Relaxed structures from a DFT study of Sn on Ge's site next to interstitial F in SiGe (F-43m); an ordered alloy

They can include metastable forms, forms that only their symmetry keeps from distorting, and reference structures, such as a clean host or a free molecule. Many lattices were held, and may come from another functional. Learned potentials proposed many of the starting structures, and made any amorphous part.

A supercell with the defect (1 F, 107 Ge, 108 Si and 1 Sn atoms, charge -1), relaxed in r2SCAN:
217
Lattice="-0.0001 0 -16.6403 16.6402 0 0.0001 0 -16.6402 0" pbc="T T T"
Ge 0.032 -11.072 -16.624
Ge 5.547 -11.094 -16.635
Ge 11.053 -11.053 -16.552
Ge 11.094 -5.547 -16.635
Ge 11.072 -0.032 -16.623
Si 1.382 -15.25 -15.257
Si 6.936 -15.252 -15.256
Si 4.159 -12.479 -15.251
Si 6.93 -9.699 -15.251
Si 4.163 -6.926 -15.252
Si 9.699 -6.93 -15.251
Si 15.251 -6.937 -15.256
Si 1.385 -4.158 -15.254
Si 6.926 -4.163 -15.252
Si 12.479 -4.159 -15.251
Si 4.158 -1.385 -15.254
Si 15.25 -1.382 -15.257
Si 12.426 -15.298 -15.209
Si 9.695 -12.487 -15.219
Si 15.298 -12.426 -15.209
Si 1.409 -9.69 -15.248
Si 12.487 -9.695 -15.219
Si 9.69 -1.409 -15.248
Ge 2.77 -16.637 -13.87
Ge 0.01 -13.859 -13.857
Ge 5.548 -13.868 -13.866
Ge 2.777 -11.092 -13.861
Ge 8.307 -11.094 -13.855
Ge 0.003 -8.318 -13.864
Ge 5.544 -8.32 -13.863
Ge 11.093 -8.307 -13.855
Ge 2.772 -5.544 -13.866
Ge 8.32 -5.544 -13.863
Ge 13.868 -5.548 -13.866
Ge 5.544 -2.772 -13.866
Ge 11.092 -2.778 -13.861
Ge 16.637 -2.77 -13.87
Ge 8.318 -0.003 -13.864
Ge 13.859 -0.01 -13.857
Ge 11.072 -13.884 -13.835
Ge 13.884 -11.072 -13.835
Si 4.158 -15.253 -12.481
Si 9.69 -15.259 -12.458
Si 15.25 -15.25 -12.485
Si 1.395 -12.481 -12.472
Si 6.924 -12.479 -12.472
Si 12.481 -12.481 -12.48
Si 4.161 -9.705 -12.476
Si 9.706 -9.706 -12.478
Si 15.259 -9.69 -12.458
Si 1.387 -6.93 -12.48
Si 6.933 -6.933 -12.479
Si 12.479 -6.924 -12.472
Si 4.159 -4.159 -12.48
Si 9.705 -4.16 -12.476
Si 15.253 -4.158 -12.481
Si 1.384 -1.384 -12.483
Si 6.93 -1.387 -12.48
Si 12.481 -1.395 -12.471
Ge 16.638 -16.638 -11.097
Ge 2.777 -13.866 -11.09
Ge 8.31 -13.868 -11.082
Ge 13.867 -13.867 -11.091
Ge 0.006 -11.092 -11.089
Ge 5.544 -11.092 -11.089
Ge 11.095 -11.095 -11.091
Ge 2.775 -8.317 -11.092
Ge 8.32 -8.32 -11.09
Ge 13.868 -8.31 -11.082
Ge 0.001 -5.544 -11.094
Ge 5.547 -5.547 -11.092
Ge 11.092 -5.544 -11.089
Ge 2.772 -2.772 -11.095
Ge 8.317 -2.774 -11.092
Ge 13.866 -2.777 -11.09
Ge 5.544 -0.001 -11.094
Ge 11.092 -0.006 -11.089
Si 1.385 -15.253 -9.709
Si 6.926 -15.255 -9.703
Si 12.479 -15.256 -9.707
Si 4.158 -12.48 -9.709
Si 9.705 -12.48 -9.705
Si 15.256 -12.479 -9.707
Si 1.391 -9.705 -9.706
Si 6.933 -9.707 -9.706
Si 12.48 -9.705 -9.705
Si 4.161 -6.933 -9.705
Si 9.707 -6.933 -9.706
Si 15.255 -6.926 -9.703
Si 1.387 -4.159 -9.708
Si 6.933 -4.161 -9.705
Si 12.48 -4.158 -9.709
Si 4.159 -1.387 -9.708
Si 9.705 -1.391 -9.706
Si 15.253 -1.385 -9.709
Ge 0.001 -13.868 -8.319
Ge 5.54 -13.866 -8.327
Ge 11.094 -13.871 -8.32
Ge 2.778 -11.092 -8.323
Ge 8.317 -11.093 -8.32
Ge 13.872 -11.094 -8.32
Ge 0.004 -8.32 -8.322
Ge 5.55 -8.32 -8.317
Ge 11.093 -8.317 -8.32
Ge 2.775 -5.547 -8.32
Ge 8.32 -5.55 -8.317
Ge 13.866 -5.54 -8.327
Ge 0.001 -2.773 -8.323
Ge 5.547 -2.775 -8.32
Ge 11.092 -2.778 -8.323
Ge 2.772 -0.001 -8.323
Ge 8.32 -0.004 -8.322
Ge 13.868 -0.001 -8.319
Si 4.163 -15.255 -6.94
Si 9.699 -15.256 -6.937
Si 15.252 -15.252 -6.93
Si 1.395 -12.479 -6.943
Si 6.919 -12.483 -6.948
Si 12.479 -12.479 -6.94
Si 4.161 -9.707 -6.934
Si 9.711 -9.711 -6.937
Si 15.256 -9.699 -6.937
Si 1.388 -6.933 -6.934
Si 6.939 -6.939 -6.928
Si 12.483 -6.919 -6.947
Si 4.161 -4.161 -6.934
Si 9.707 -4.16 -6.934
Si 15.255 -4.164 -6.94
Si 1.387 -1.387 -6.937
Si 6.933 -1.388 -6.934
Si 12.479 -1.395 -6.943
Ge 2.784 -13.868 -5.557
Ge 8.298 -13.868 -5.569
Ge 0.012 -11.093 -5.56
Ge 5.547 -11.093 -5.55
Ge 11.096 -11.096 -5.555
Ge 13.868 -8.298 -5.569
Ge 13.868 -2.784 -5.557
Ge 11.094 -0.012 -5.559
Ge 13.865 -13.865 -5.542
Ge 2.777 -8.32 -5.547
Ge 8.326 -8.326 -5.541
Ge 0.004 -5.544 -5.547
Ge 5.55 -5.55 -5.547
Ge 11.093 -5.547 -5.55
Ge 2.775 -2.774 -5.549
Ge 8.32 -2.776 -5.547
Ge 0.003 -0.003 -5.549
Ge 5.544 -0.004 -5.547
Si 1.409 -15.259 -4.177
Si 6.93 -15.256 -4.168
Si 12.487 -15.288 -4.172
Si 4.162 -12.481 -4.162
Si 9.682 -12.51 -4.185
Si 15.288 -12.487 -4.172
Si 1.389 -9.706 -4.161
Si 6.929 -9.711 -4.156
Si 12.51 -9.682 -4.185
Si 4.161 -6.933 -4.16
Si 9.711 -6.93 -4.156
Si 15.256 -6.93 -4.167
Si 1.391 -4.161 -4.162
Si 6.933 -4.161 -4.16
Si 12.48 -4.162 -4.161
Si 4.161 -1.391 -4.162
Si 9.706 -1.389 -4.161
Si 15.259 -1.409 -4.177
Ge 11.053 -13.955 -2.814
Ge 0.032 -13.884 -2.795
Ge 5.547 -13.872 -2.773
Ge 2.776 -11.095 -2.772
Ge 8.311 -11.096 -2.77
Ge 13.955 -11.053 -2.814
Ge 0.012 -8.307 -2.773
Ge 5.547 -8.317 -2.774
Ge 11.096 -8.311 -2.771
Ge 2.778 -5.544 -2.775
Ge 8.317 -5.547 -2.774
Ge 13.872 -5.547 -2.773
Ge 0.006 -2.777 -2.775
Ge 5.544 -2.778 -2.775
Ge 11.095 -2.775 -2.772
Ge 2.778 -0.006 -2.775
Ge 8.308 -0.012 -2.773
Ge 13.884 -0.032 -2.794
F 11.2 -11.2 -2.667
Si 12.242 -12.242 -1.625
Si 4.159 -15.256 -1.388
Si 9.695 -15.288 -1.38
Si 15.299 -15.298 -1.441
Si 1.387 -12.481 -1.386
Si 6.927 -12.479 -1.388
Si 4.162 -9.705 -1.386
Si 9.682 -9.682 -1.357
Si 15.288 -9.695 -1.38
Si 1.395 -6.924 -1.388
Si 6.919 -6.919 -1.384
Si 12.479 -6.927 -1.388
Si 4.158 -4.158 -1.387
Si 9.705 -4.162 -1.386
Si 15.256 -4.159 -1.388
Si 1.395 -1.395 -1.386
Si 6.924 -1.395 -1.388
Si 12.481 -1.387 -1.386
Sn 13.76 -13.76 -0.107
Ge 2.776 -13.867 0
Ge 8.325 -13.865 -0.002
Ge 2.784 -8.31 0.001
Ge 8.298 -8.298 0.002
Ge 13.865 -8.325 -0.002
Ge 0.001 -5.548 0.002
Ge 5.54 -5.54 -0.001
Ge 2.777 -2.777 -0.001
Ge 8.31 -2.785 0.001
Ge 13.867 -2.776 0
Ge 0.01 -0.01 -0.008
Ge 5.548 -0.001 0.002
